Relaxed structures from a DFT study of the aqueous equilibrium [Ge(H3SiO4)(OH)3] + H2O ⇌ [Ge(H3SiO4)(OH)4]⁻ + H⁺; ligand, in any protonation state: silicate

They can include metastable forms and fragments. Learned potentials proposed many of the starting structures.

A dissolved species (1 Ge, 6 H, 7 O and 1 Si atoms, singlet), relaxed in B3LYP-D4 in a continuum of water:
15
pbc="F F F"
Ge 1.261 1.007 -0.011
O -0.07 0.178 -0.814
Si -1.208 -0.926 -0.466
O -2.641 -0.559 -1.162
O -0.718 -2.337 -1.128
O -1.308 -0.963 1.168
O 2.35 -0.289 0.521
O 1.9 2.055 -1.282
O 0.727 2.047 1.322
H -3.156 0.185 -0.815
H -1.339 -3.079 -1.176
H -1.952 -1.546 1.597
H 3.066 0.035 1.093
H 2.596 2.653 -0.963
H 0.492 1.539 2.116

A dissolved species (1 Ge, 6 H, 7 O and 1 Si atoms, singlet), relaxed in B3LYP-D4 in a continuum of water:
15
pbc="F F F"
Ge 1.201 0.99 -0.386
O -0.814 -1.685 2.309
Si -0.997 -0.891 0.896
O -0.859 -1.839 -0.434
O 0.249 0.149 0.833
O -2.459 -0.159 0.951
O 2.12 2.163 0.563
O 2.363 -0.068 -1.207
O 0.002 1.685 -1.494
H -1.524 -2.266 2.622
H -1.578 -2.448 -0.658
H -2.8 0.267 0.149
H 2.751 2.671 0.027
H 1.94 -0.631 -1.877
H 0.403 2.061 -2.296

A dissolved species (1 Ge, 6 H, 7 O and 1 Si atoms, singlet), relaxed in B3LYP-D4 in a continuum of water:
15
pbc="F F F"
Ge 1.123 1.073 -0.453
O -2.206 0.005 1.22
Si -0.935 -0.956 0.857
O -0.535 -2.004 2.047
O 0.369 0 0.721
O -1.318 -1.726 -0.537
O 2.286 1.982 0.518
O 2.04 0.191 -1.687
O -0.214 2.025 -1.127
H -3.101 -0.368 1.219
H -1.175 -2.683 2.311
H -0.752 -2.451 -0.844
H 2.887 2.522 -0.022
H 1.469 -0.21 -2.364
H 0.064 2.6 -1.86

A dissolved species (1 Ge, 6 H, 7 O and 1 Si atoms, singlet), relaxed in B3LYP-D4 in a continuum of water:
15
pbc="F F F"
Ge 0.873 -1.091 -0.863
O -0.422 0.105 -0.672
Si -0.994 1.02 0.543
O -0.942 2.62 0.221
O -2.565 0.627 0.728
O -0.048 0.622 1.827
O -0.005 -2.616 -1.075
O 1.932 -1.034 0.554
O 1.918 -0.706 -2.236
H -0.08 3.061 0.163
H -3.15 1.207 1.239
H -0.122 1.1 2.668
H 1.546 -0.999 -3.084
H 1.481 -0.554 1.28
H 0.579 -3.362 -1.291

A dissolved species (1 Ge, 8 H, 8 O and 1 Si atoms, singlet), relaxed in B3LYP-D4 in a continuum of water:
18
pbc="F F F"
Ge 0.581 -0.357 -0.775
O -0.398 1.141 -0.452
Si -1.168 1.574 0.903
O -1.824 3.066 0.823
O -2.369 0.515 1.267
O 0.003 1.611 2.057
O 1.865 -2.221 -1.238
O -0.768 -1.502 -0.509
O 1.811 -0.255 0.518
O 1.043 0.091 -2.431
H -2.63 3.199 0.301
H -2.223 -0.399 0.97
H -0.238 1.686 2.993
H 1.686 -0.527 -2.812
H 2.122 -2.714 -0.441
H 1.473 -2.878 -1.837
H 1.521 0.401 1.18
H -0.486 -2.43 -0.518

A dissolved species with 12 outer waters (1 Ge, 30 H, 19 O and 1 Si atoms, singlet), relaxed in B3LYP-D4 in a continuum of water:
51
pbc="F F F"
Ge 0.831 1.728 0.276
O -2.523 0.774 2.075
Si -1.246 -0.184 1.747
O -0.86 -1.169 3.003
O 0.063 0.752 1.53
O -1.631 -1.065 0.425
O 1.978 2.724 1.16
O 1.717 0.69 -0.871
O -0.469 2.612 -0.545
H -3.408 0.334 2.113
H -1.602 -1.776 3.261
H -0.994 -1.719 0.024
H 2.575 3.259 0.567
H 1.092 0.253 -1.534
H -0.128 3.102 -1.348
O 4.932 -2.659 -0.268
H 4.845 -3.193 -1.071
H 4.015 -2.351 -0.072
O 3.576 4.149 -0.487
H 4.509 4.076 -0.235
H 3.486 3.607 -1.307
O -4.761 -0.784 1.933
H -4.74 -0.813 0.947
H -5.657 -0.507 2.18
O 0.516 3.851 -2.717
H 1.383 3.392 -2.819
H 0.005 3.607 -3.504
O -4.026 -0.7 -0.737
H -4.282 -1.423 -1.329
H -3.142 -0.955 -0.37
O 0.092 -2.665 -0.788
H -0.014 -3.628 -0.797
H 0.978 -2.474 -0.376
O 2.382 -1.778 0.311
H 2.205 -1.751 1.285
H 2.25 -0.861 -0.02
O -3.164 -2.55 3.43
H -3.173 -3.436 3.037
H -3.817 -2.033 2.907
O 0.081 -0.501 -2.573
H -0.777 -0.021 -2.469
H -0.032 -1.351 -2.1
O 1.832 -1.818 2.998
H 0.861 -1.675 3.084
H 1.992 -2.701 3.363
O 2.919 2.507 -2.58
H 2.618 1.731 -2.051
H 3.469 2.16 -3.298
O -2.171 1.063 -2.181
H -1.713 1.596 -1.495
H -2.876 0.574 -1.712

A dissolved species with 12 outer waters (1 Ge, 32 H, 20 O and 1 Si atoms, singlet), relaxed in B3LYP-D4 in a continuum of water:
54
pbc="F F F"
Ge 1.779 -0.043 -0.68
O 0.962 1.437 -0.155
Si -0.392 1.714 0.721
O -1.312 2.836 -0.024
O -1.207 0.316 0.967
O 0.082 2.307 2.166
O 3.917 -2.009 -2.558
O 0.633 -0.997 -1.631
O 2.281 -0.99 0.733
O 3.136 0.478 -1.683
H -1.547 2.729 -0.994
H -2.021 0.113 0.429
H -0.644 2.524 2.819
H 3.527 -0.342 -2.088
H 3.909 -2.498 -1.707
H 3.157 -2.405 -3.042
H 2.885 -0.475 1.348
H 0.64 -1.967 -1.399
O -2.018 2.895 3.708
H -2.356 2.113 4.17
H -2.682 3.086 2.995
O -3.324 -0.301 -0.532
H -3.602 -1.213 -0.36
H -2.849 -0.324 -1.403
O -0.787 -2.5 1.218
H -0.802 -1.521 1.152
H -0.362 -2.684 2.069
O -1.706 -0.192 -2.692
H -1.84 -0.675 -3.521
H -0.83 -0.491 -2.333
O 3.322 -3.342 -0.131
H 3.838 -3.849 0.513
H 3.045 -2.51 0.326
O -3.544 3.495 1.525
H -4.18 2.81 1.209
H -2.779 3.387 0.919
O 2.729 2.814 2.63
H 2.833 3.227 3.5
H 1.757 2.681 2.52
O -1.888 2.526 -2.585
H -1.847 1.546 -2.716
H -2.806 2.771 -2.776
O 0.643 -3.577 -0.898
H 0.114 -3.311 -0.107
H 1.564 -3.675 -0.569
O 3.884 0.373 2.355
H 3.477 1.265 2.514
H 3.935 -0.044 3.228
O -5.179 1.556 0.392
H -5.755 1.057 0.991
H -4.552 0.888 0.028
O 1.666 -3.311 -3.665
H 1.195 -3.537 -2.841
H 1.9 -4.165 -4.059

A dissolved species (1 Ge, 7 H, 8 O and 1 Si atoms, charge -1, singlet), relaxed in B3LYP-D4 in a continuum of water:
17
pbc="F F F"
Ge 0.211 -1.077 -0.585
O -0.857 2.343 -0.047
Si 0.085 1.578 1.075
O 0.945 0.425 0.343
O -0.822 0.92 2.285
O 0.978 2.722 1.842
O -0.631 -1.537 0.974
O 1.895 -1.606 -1.007
O -0.657 0.104 -1.689
O -0.525 -2.592 -1.409
H -0.972 -0.034 2.104
H 1.415 3.394 1.299
H -1.185 -2.322 0.837
H -0.116 -2.749 -2.273
H -1.281 -0.373 -2.257
H 2.521 -0.944 -0.673
H -1.003 1.749 -0.817

A dissolved species (1 Ge, 7 H, 8 O and 1 Si atoms, charge -1, singlet), relaxed in B3LYP-D4 in a continuum of water:
17
pbc="F F F"
Ge 0.223 -1.001 -0.537
O -0.732 2.448 0.005
Si 0.191 1.647 1.117
O 1.006 0.468 0.375
O -0.728 1.015 2.332
O 1.131 2.756 1.88
O -0.597 -1.456 1.036
O 1.908 -1.547 -0.937
O -0.607 0.206 -1.643
O -0.605 -2.49 -1.35
H -0.901 0.065 2.157
H 1.584 3.417 1.337
H -1.199 -2.203 0.895
H -0.388 -2.549 -2.292
H -1.257 -0.243 -2.204
H 1.869 -2.396 -1.404
H -0.9 1.863 -0.767

A dissolved species (1 Ge, 7 H, 8 O and 1 Si atoms, charge -1, singlet), relaxed in B3LYP-D4 in a continuum of water:
17
pbc="F F F"
Ge -0.503 -0.485 0.968
O -0.702 -0.33 -0.912
Si 0.234 0.543 -1.893
O 0.103 2.145 -1.527
O 1.795 0.016 -1.761
O -0.19 0.478 -3.478
O -1.972 -1.547 0.957
O -0.382 -0.694 2.839
O -0.634 1.343 1.063
O 1.173 -1.17 0.666
H -0.143 2.249 -0.583
H 0.038 -0.323 -3.973
H -2.164 -1.831 1.864
H 0.367 -0.203 3.207
H -0.559 1.648 1.98
H 1.913 -0.476 -0.918
H 1.624 -1.364 1.502

A dissolved species (1 Ge, 7 H, 8 O and 1 Si atoms, charge -1, singlet), relaxed in B3LYP-D4 in a continuum of water:
17
pbc="F F F"
Ge -0.573 0.667 1.009
O -0.53 -0.618 -0.29
Si 0.497 -1.094 -1.451
O -0.112 -0.877 -2.962
O 1.915 -0.295 -1.274
O 0.694 -2.726 -1.442
O -0.345 0.118 2.733
O -2.421 0.487 1.241
O -0.797 2.354 0.353
O 1.323 0.954 0.95
H 1.02 -3.131 -0.626
H -0.28 0.032 -3.25
H -1.207 -0.109 3.114
H -2.889 0.725 0.428
H 1.887 0.251 -0.432
H 1.745 0.513 1.702
H 0.074 2.75 0.196

A dissolved species (1 Ge, 7 H, 8 O and 1 Si atoms, charge -1, singlet), relaxed in B3LYP-D4 in a continuum of water:
17
pbc="F F F"
Ge 0.296 1.202 -0.556
O -0.707 -0.002 0.387
Si -0.549 -1.543 0.863
O 0.916 -2.119 0.424
O -1.771 -2.468 0.261
O -0.661 -1.712 2.494
O 1.146 2.51 0.386
O -1.157 2.36 -0.775
O 0.329 0.869 -2.349
O 1.902 0.167 -0.39
H 1.477 -1.358 0.085
H -1.954 -2.409 -0.689
H -1.519 -1.55 2.914
H 0.554 3.272 0.481
H -1.859 1.931 -1.285
H 1.09 0.304 -2.552
H 2.466 0.546 0.301

A dissolved species with 12 outer waters (1 Ge, 31 H, 20 O and 1 Si atoms, charge -1, singlet), relaxed in B3LYP-D4 in a continuum of water:
53
pbc="F F F"
Ge -0.315 -0.688 -0.369
O -1.203 2.727 0.496
Si -0.176 1.844 1.457
O 0.537 0.722 0.553
O -1.037 1.096 2.661
O 0.863 2.847 2.205
O -0.855 -1.314 1.283
O 1.309 -1.085 -1.065
O -1.371 0.533 -1.203
O -1.174 -2.198 -1.123
H -1.156 0.143 2.447
H 1.24 3.632 1.703
H -1.455 -2.07 1.188
H -1.062 -2.239 -2.099
H -2.138 0.149 -1.688
H 1.335 -1.926 -1.568
H -1.497 2.151 -0.251
O 3.726 3.167 -0.39
H 3.732 2.527 0.368
H 4.635 3.495 -0.454
O 1.279 -1.961 2.882
H 1.258 -2.918 3.033
H 0.48 -1.77 2.331
O 0.017 -4.502 -0.383
H -0.474 -3.657 -0.574
H 0.445 -4.352 0.474
O -3.804 -2.399 -0.715
H -4.097 -3.271 -1.019
H -2.812 -2.401 -0.821
O 3.515 1.524 1.786
H 3.36 0.586 1.507
H 2.642 1.859 2.066
O -3.695 -0.318 -2.51
H -3.511 -0.68 -3.39
H -3.876 -1.107 -1.944
O -0.399 5.077 -0.708
H -0.977 5.8 -0.421
H -0.764 4.268 -0.276
O -0.56 -2.473 -3.847
H 0.245 -2.944 -3.534
H -1.083 -3.145 -4.309
O 1.548 -3.555 -2.446
H 1.143 -4.078 -1.711
H 2.411 -3.954 -2.63
O 1.898 4.851 0.822
H 2.569 4.348 0.301
H 1.155 5.037 0.201
O 3.159 -1.101 1.01
H 2.571 -1.456 1.717
H 2.569 -1.084 0.219
O -3.568 2.085 3.265
H -2.675 1.74 3.039
H -3.909 2.437 2.43

A dissolved species (1 Ge, 6 H, 7 O and 1 Si atoms, singlet), relaxed in B3LYP-D4 in a continuum of water:
15
pbc="F F F"
Ge 0.236 -0.657 -1.443
O 0.199 -0.619 0.328
Si -0.284 0.442 1.466
O -1.592 -0.059 2.298
O -0.705 1.781 0.621
O 0.905 0.682 2.56
O -0.655 0.735 -2.079
O -0.605 -2.07 -2.092
O 1.969 -0.662 -1.817
H -1.066 2.559 1.072
H 1.807 0.854 2.247
H -1.492 -0.721 2.999
H 2.148 -0.778 -2.765
H -0.787 1.396 -1.369
H -0.078 -2.884 -2.028

A dissolved species (1 Ge, 6 H, 7 O and 1 Si atoms, singlet), relaxed in B3LYP-D4 in a continuum of water:
15
pbc="F F F"
Ge 1.39 -0.551 0.346
O -1.553 2.337 -0.031
Si -1.243 0.881 -0.702
O 0.33 0.475 -0.616
O -1.695 1.119 -2.252
O -2.042 -0.344 0.036
O 3.001 -0.117 -0.238
O 1.049 -0.104 2.029
O 1.157 -2.279 0.027
H -3.004 -0.286 0.136
H 1.513 -0.669 2.67
H -1.371 2.464 0.912
H 3.7 -0.689 0.121
H 0.354 -2.632 0.447
H -1.586 0.394 -2.885

A dissolved species (1 Ge, 6 H, 7 O and 1 Si atoms, singlet), relaxed in B3LYP-D4 in a continuum of water:
15
pbc="F F F"
Ge -0.227 -0.574 -1.526
O 0.496 -0.577 2.68
Si -0.059 0.372 1.473
O -0.617 -0.469 0.199
O 1.128 1.319 0.842
O -1.321 1.207 2.078
O 1.291 0.281 -1.84
O 0.073 -2.243 -2.023
O -1.647 0.131 -2.319
H 1.319 -1.074 2.553
H 1.672 1.883 1.413
H -1.266 1.579 2.971
H 1.51 0.85 -1.073
H -0.747 -2.752 -2.141
H -1.605 0.066 -3.288

A dissolved species (1 Ge, 6 H, 7 O and 1 Si atoms, singlet), relaxed in B3LYP-D4 in a continuum of water:
15
pbc="F F F"
Ge -0.364 -1.619 -0.113
O -1.167 2.527 -0.736
Si -0.112 1.534 0.015
O -0.83 0.078 0.046
O 0.14 2.165 1.504
O 1.299 1.315 -0.788
O 0.976 -2.011 0.982
O -1.878 -2.464 0.223
O 0.154 -2.033 -1.753
H 1.934 2.045 -0.846
H 0.848 1.799 2.056
H -1.034 3.486 -0.68
H 0.801 -1.734 1.897
H 1.02 -1.657 -1.981
H -1.786 -3.43 0.174

A dissolved species with 12 outer waters (1 Ge, 30 H, 19 O and 1 Si atoms, singlet), relaxed in B3LYP-D4 in a continuum of water:
51
pbc="F F F"
Ge -0.225 -0.615 -2.033
O 0.746 -0.426 1.561
Si -0.234 0.691 0.878
O -0.779 0.233 -0.583
O 0.559 2.108 0.661
O -1.55 0.836 1.833
O 1.543 -0.559 -2.165
O -0.634 -2.328 -1.952
O -1.021 0.272 -3.342
H 1.618 -0.652 1.114
H 0.862 2.58 1.486
H -1.415 1.215 2.746
H 1.849 0.385 -2.065
H -1.481 -2.494 -1.437
H -1.007 -0.22 -4.214
O -0.093 -2.062 3.577
H 0.55 -2.778 3.682
H 0.244 -1.518 2.823
O 2.941 -1.052 0.23
H 2.497 -1.097 -0.645
H 3.519 -0.257 0.143
O 2.081 2.077 -1.686
H 1.51 2.427 -2.413
H 1.555 2.196 -0.864
O -0.959 -1.095 -5.641
H -0.877 -2.022 -5.299
H -1.814 -1.067 -6.097
O -0.606 -3.525 -4.439
H -0.645 -3.181 -3.515
H -1.358 -4.132 -4.515
O -3.218 -1.375 1.722
H -4.135 -1.065 1.767
H -2.67 -0.559 1.797
O -2.85 -2.81 -0.582
H -3.633 -2.631 -1.125
H -2.972 -2.257 0.233
O -0.244 -0.297 5.64
H 0.636 -0.21 6.038
H -0.142 -0.982 4.929
O 0.318 2.699 -3.7
H -0.294 3.424 -3.501
H -0.223 1.879 -3.616
O 4.397 1.25 -0.343
H 4.537 1.879 0.381
H 3.693 1.654 -0.895
O 1.179 3.18 3.039
H 0.435 2.809 3.571
H 1.077 4.143 3.093
O -0.949 1.867 4.219
H -0.69 1.103 4.808
H -1.631 2.361 4.698

A dissolved species with 12 outer waters (1 Ge, 32 H, 20 O and 1 Si atoms, singlet), relaxed in B3LYP-D4 in a continuum of water:
54
pbc="F F F"
Ge 0.797 0.603 0.298
O -1.827 -1.637 -0.004
Si -1.9 -0.426 -1.116
O -0.754 0.624 -0.676
O -3.389 0.263 -1.127
O -1.696 -0.965 -2.644
O 0.432 2.191 1.021
O 1.881 0.534 -1.136
O 0.488 -0.916 1.228
O 2.591 0.541 1.429
H -2.34 -2.482 -0.147
H -3.717 0.598 -0.243
H -0.755 -0.974 -2.964
H 1.086 2.555 1.668
H 2.7 -0.012 -0.977
H -0.366 -1.318 0.936
H 3.192 1.329 1.333
H 2.415 0.383 2.388
O -3.184 -3.879 -0.455
H -3.647 -3.731 -1.323
H -3.894 -4.023 0.189
O 2.447 -2.799 0.7
H 1.741 -2.154 0.946
H 2.857 -3.055 1.54
O -4.374 -3.407 -2.856
H -4.726 -2.48 -2.832
H -3.678 -3.392 -3.531
O 1.481 -0.318 3.763
H 0.948 -0.735 3.051
H 1.927 -1.054 4.209
O 3.116 2.992 -1.488
H 3.737 2.947 -2.231
H 2.655 2.119 -1.481
O 3.965 -1.159 -0.89
H 4.703 -0.804 -0.372
H 3.513 -1.8 -0.285
O 0.905 -0.791 -3.342
H 1.267 -0.304 -2.56
H 1.375 -1.638 -3.348
O -5.36 -0.868 -2.639
H -4.666 -0.401 -2.112
H -5.399 -0.391 -3.482
O -4.109 1.187 1.261
H -4.099 0.47 1.913
H -3.353 1.781 1.515
O -2.075 2.89 1.816
H -1.985 3.107 2.756
H -1.17 2.606 1.529
O 4.09 2.731 1.02
H 5.057 2.681 1.065
H 3.855 2.903 0.069
O 2.095 3.501 2.762
H 2.926 3.352 2.258
H 2.222 3.025 3.596

A dissolved species (1 Ge, 7 H, 8 O and 1 Si atoms, charge -1, singlet), relaxed in B3LYP-D4 in a continuum of water:
17
pbc="F F F"
Ge 0.268 -1.257 -0.069
O 0.805 0.5 -0.606
Si 0.015 1.867 -0.278
O -1.474 1.842 -0.987
O -0.093 2.051 1.361
O 0.706 3.223 -0.894
O 1.716 -1.928 -0.927
O -0.172 -3.016 0.404
O 0.367 -0.673 1.668
O -1.318 -0.951 -0.938
H -1.765 0.913 -1.11
H 0.025 1.182 1.803
H 1.49 3.576 -0.448
H 2.202 -1.19 -1.325
H -0.984 -3.042 0.931
H 0.118 -1.379 2.284
H -1.905 -1.72 -0.869

A dissolved species (1 Ge, 7 H, 8 O and 1 Si atoms, charge -1, singlet), relaxed in B3LYP-D4 in a continuum of water:
17
pbc="F F F"
Ge 0.235 -1.211 0.027
O 0.797 0.551 -0.455
Si -0.003 1.914 -0.129
O -1.478 1.869 -0.873
O -0.152 2.103 1.503
O 0.756 3.287 -0.61
O 1.745 -1.87 -0.737
O -0.312 -2.943 0.499
O 0.188 -0.653 1.77
O -1.297 -0.917 -0.932
H -1.744 0.938 -1.033
H -0.096 1.227 1.944
H 0.751 3.499 -1.555
H 2.265 -1.132 -1.093
H 0.339 -3.595 0.2
H -0.115 -1.378 2.338
H -1.879 -1.69 -0.864

A dissolved species (1 Ge, 7 H, 8 O and 1 Si atoms, charge -1, singlet), relaxed in B3LYP-D4 in a continuum of water:
17
pbc="F F F"
Ge -0.573 -0.004 1.002
O 0.31 -1.091 -0.278
Si 1.138 -0.549 -1.552
O 2.426 0.348 -1.046
O 1.823 -1.725 -2.47
O 0.125 0.326 -2.52
O -1.061 -1.536 1.846
O 1.036 0.804 1.336
O -1.615 0.644 -0.363
O -1.364 1.126 2.291
H 2.239 0.716 -0.155
H 1.24 -2.245 -3.043
H -2.313 0.953 2.378
H -1.53 -1.319 2.666
H -2.15 1.39 -0.052
H 0.922 1.535 1.962
H -0.653 0.629 -2.001

A dissolved species (1 Ge, 7 H, 8 O and 1 Si atoms, charge -1, singlet), relaxed in B3LYP-D4 in a continuum of water:
17
pbc="F F F"
Ge 0.285 -1.208 0.051
O 0.83 0.562 -0.422
Si 0.002 1.91 -0.104
O -1.476 1.821 -0.839
O -0.14 2.112 1.526
O 0.728 3.296 -0.601
O 1.795 -1.853 -0.721
O -0.231 -2.926 0.597
O 0.215 -0.647 1.791
O -1.215 -0.952 -0.975
H -1.703 0.882 -1.02
H -0.073 1.24 1.973
H 0.709 3.501 -1.548
H 2.286 -1.112 -1.111
H -0.086 -3.571 -0.111
H -0.097 -1.365 2.364
H -1.828 -1.693 -0.849

A dissolved species with 12 outer waters (1 Ge, 31 H, 20 O and 1 Si atoms, charge -1, singlet), relaxed in B3LYP-D4 in a continuum of water:
53
pbc="F F F"
Ge -0.461 -1.375 -0.155
O -0.042 0.476 -0.029
Si -0.742 1.887 -0.327
O -2.258 1.666 -0.95
O -0.855 2.776 1.056
O 0.181 2.724 -1.389
O 0.97 -1.591 -1.244
O -0.838 -3.229 -0.223
O -0.348 -1.403 1.677
O -2.086 -0.974 -0.859
H -2.449 0.698 -1.057
H -0.955 2.214 1.87
H -0.151 3.618 -1.682
H 1.268 -0.726 -1.617
H -0.031 -3.792 -0.191
H -0.772 -2.21 2.036
H -2.567 -1.763 -1.183
O -1.338 5.473 0.759
H -0.626 5.98 1.177
H -1.15 4.532 0.984
O 3.148 -2.807 -0.208
H 3.787 -2.914 -0.928
H 2.393 -2.3 -0.607
O 2.139 -1.408 2.826
H 1.228 -1.452 2.443
H 2.007 -1.183 3.759
O -0.973 5.08 -1.984
H -1.83 4.685 -2.27
H -1.124 5.351 -1.048
O 1.395 -4.907 0.012
H 1.414 -5.264 0.913
H 2.123 -4.239 -0.014
O -1.035 0.912 3.027
H -0.781 0.082 2.551
H -0.362 1.021 3.715
O 2.417 0.834 1.194
H 2.459 0.08 1.824
H 1.547 0.713 0.746
O 1.931 0.723 -2.506
H 2.77 0.809 -1.995
H 1.38 1.474 -2.207
O -3.267 3.618 -2.609
H -3.261 3.301 -3.525
H -2.969 2.847 -2.07
O -3.035 -3.556 -1.703
H -3.733 -3.909 -1.131
H -2.2 -3.642 -1.171
O 4.162 0.78 -0.862
H 3.585 0.798 -0.052
H 4.642 1.622 -0.851
O -1.834 -3.815 2.219
H -1.554 -3.763 1.269
H -1.322 -4.549 2.591
